Relaxed surfaces of NiPt2 (P-3m1)

Miller indices refer to the conventional cell with roughly a = 2.7 Å, c = 6.6 Å. A slab's termination, or an adsorbate's site, needn't be the most stable one. Unless it was free, the lattice is the bulk crystal's, which may come from another functional.

A (0001) slab with O added as an adsorbate (Ni14OPt28, net moment 1.6 μB), relaxed in RPBE with the first 21 atoms held:
43
Lattice="-1.3843 7.1931 0 -6.9216 2.3977 0 0 0 25.0112" pbc="T T F"
Pt -1.384 0.799 5.869
Pt -5.537 3.197 5.869
Pt -2.769 3.197 5.869
Pt -6.922 5.595 5.869
Pt -4.153 5.595 5.869
Pt -1.384 5.595 5.869
Pt -5.537 7.992 5.869
Ni 0 0 7.95
Ni -4.153 2.398 7.95
Ni -1.384 2.398 7.95
Ni -5.537 4.795 7.95
Ni -2.769 4.795 7.95
Ni -6.922 7.193 7.95
Ni -4.153 7.193 7.95
Pt -2.769 1.598 10.037
Pt -6.922 3.996 10.037
Pt -4.153 3.996 10.037
Pt -1.384 3.996 10.037
Pt -5.537 6.394 10.037
Pt -2.769 6.394 10.037
Pt -6.922 8.792 10.037
Pt -1.384 0.799 12.476
Pt -5.535 3.196 12.477
Pt -2.769 3.2 12.477
Pt -6.923 5.593 12.469
Pt -4.155 5.593 12.477
Pt -1.385 5.596 12.469
Pt -5.535 7.992 12.469
Ni -6.922 7.193 14.542
Ni -0.002 0.007 14.56
Ni -4.098 2.369 14.572
Ni -1.39 2.393 14.56
Ni -5.59 4.762 14.572
Ni -2.771 4.858 14.572
Ni -4.146 7.191 14.56
Pt -4.153 3.996 16.601
Pt -1.388 4.02 16.62
Pt -5.555 6.379 16.62
Pt -6.899 8.783 16.62
Pt -2.823 1.617 16.728
Pt -6.879 4.034 16.728
Pt -2.757 6.338 16.728
O -1.384 0.799 17.992

A (0001) slab with O2H added as an adsorbate (HNi14O2Pt28, net moment 0.7 μB), relaxed in RPBE with the first 21 atoms held:
45
Lattice="-1.3843 7.1931 0 -6.9216 2.3977 0 0 0 25.0112" pbc="T T F"
Pt -1.384 0.799 5.869
Pt -5.537 3.197 5.869
Pt -2.769 3.197 5.869
Pt -6.922 5.595 5.869
Pt -4.153 5.595 5.869
Pt -1.384 5.595 5.869
Pt -5.537 7.992 5.869
Ni 0 0 7.95
Ni -4.153 2.398 7.95
Ni -1.384 2.398 7.95
Ni -5.537 4.795 7.95
Ni -2.769 4.795 7.95
Ni -6.922 7.193 7.95
Ni -4.153 7.193 7.95
Pt -2.769 1.598 10.037
Pt -6.922 3.996 10.037
Pt -4.153 3.996 10.037
Pt -1.384 3.996 10.037
Pt -5.537 6.394 10.037
Pt -2.769 6.394 10.037
Pt -6.922 8.792 10.037
Pt -1.385 0.801 12.474
Pt -5.54 3.19 12.482
Pt -2.771 3.201 12.479
Pt -6.922 5.594 12.47
Pt -4.155 5.592 12.474
Pt -1.384 5.595 12.475
Pt -5.533 7.992 12.479
Ni -5.535 4.793 14.55
Ni -6.925 7.196 14.55
Ni -4.147 2.395 14.559
Ni -1.386 2.397 14.551
Ni -2.775 4.854 14.577
Ni -4.101 7.161 14.575
Ni -1.436 7.166 14.585
Pt -2.77 1.603 16.631
Pt -6.913 4.009 16.623
Pt -4.154 3.991 16.629
Pt -1.379 3.991 16.624
Pt -5.547 6.394 16.621
Pt -6.91 8.795 16.627
Pt -2.765 6.401 16.78
O -2.656 6.295 18.846
O -3.35 7.35 19.522
H -4.217 6.931 19.713
